Relaxed structures: InOCl on HfNCl

In the stack, the two sheets are strained by up to about 3% to share a cell.

The stack (Cl28Hf16In12N16O12), relaxed in r2SCAN+rVV10:
84
Lattice="7.0934 0 0 -3.5467 12.2994 0 0 0 29.0814" pbc="T T F"
Cl 1.774 1.027 6.99
Cl 5.321 1.027 6.99
Cl 0 4.099 6.99
Cl 3.547 4.099 6.99
Cl -1.772 7.177 6.99
Cl 1.774 7.177 6.99
Cl 0 10.248 6.99
Cl 3.547 10.248 6.99
Hf 0 0 8.796
Hf 3.547 0 8.796
Hf 1.774 3.075 8.796
Hf 5.32 3.075 8.796
Hf 0 6.15 8.796
Hf 3.547 6.15 8.796
Hf -1.773 9.225 8.796
Hf 1.774 9.225 8.796
N 0 2.049 9.249
N 3.547 2.049 9.249
N 1.774 5.124 9.249
N 5.32 5.124 9.249
N 0 8.199 9.25
N 3.547 8.199 9.25
N -1.773 11.274 9.249
N 1.774 11.274 9.249
N 0 -0.001 10.961
N 3.546 -0.001 10.961
N 1.774 3.077 10.96
N 5.32 3.077 10.96
N 0 6.15 10.96
N 3.546 6.15 10.96
N -1.773 9.226 10.963
N 1.773 9.226 10.963
Hf 0 2.05 11.413
Hf 3.547 2.05 11.413
Hf 1.773 5.125 11.415
Hf 5.32 5.125 11.415
Hf 0 8.199 11.416
Hf 3.547 8.199 11.416
Hf -1.774 11.275 11.416
Hf 1.773 11.275 11.416
Cl 1.769 1.033 13.209
Cl 5.316 1.033 13.209
Cl 0.003 4.099 13.221
Cl 3.55 4.099 13.221
Cl -1.777 7.17 13.217
Cl 1.77 7.17 13.217
Cl 0.001 10.249 13.232
Cl 3.547 10.249 13.232
Cl 2.087 0.163 16.484
Cl 5.633 0.163 16.484
Cl 2.079 4.27 16.474
Cl 5.625 4.27 16.474
Cl -1.461 8.376 16.479
Cl 2.086 8.376 16.479
In 0.31 0.169 18.282
In 3.856 0.169 18.282
In 0.31 4.271 18.281
In 3.857 4.271 18.281
In 0.31 8.368 18.281
In 3.857 8.368 18.281
O 0.31 2.219 18.901
O 3.857 2.219 18.901
O 0.31 6.32 18.902
O 3.857 6.32 18.902
O 0.31 10.419 18.903
O 3.857 10.419 18.903
O 2.083 0.17 19.649
O 5.63 0.17 19.649
O 2.084 4.27 19.649
O 5.631 4.27 19.649
O -1.463 8.37 19.649
O 2.084 8.37 19.649
In 2.083 2.218 20.27
In 5.63 2.218 20.27
In -1.464 6.32 20.271
In 2.083 6.32 20.271
In -1.464 10.42 20.27
In 2.083 10.42 20.27
Cl 0.31 2.22 22.073
Cl 3.857 2.22 22.073
Cl 0.309 6.32 22.074
Cl 3.856 6.32 22.074
Cl 0.309 10.418 22.073
Cl 3.856 10.418 22.073
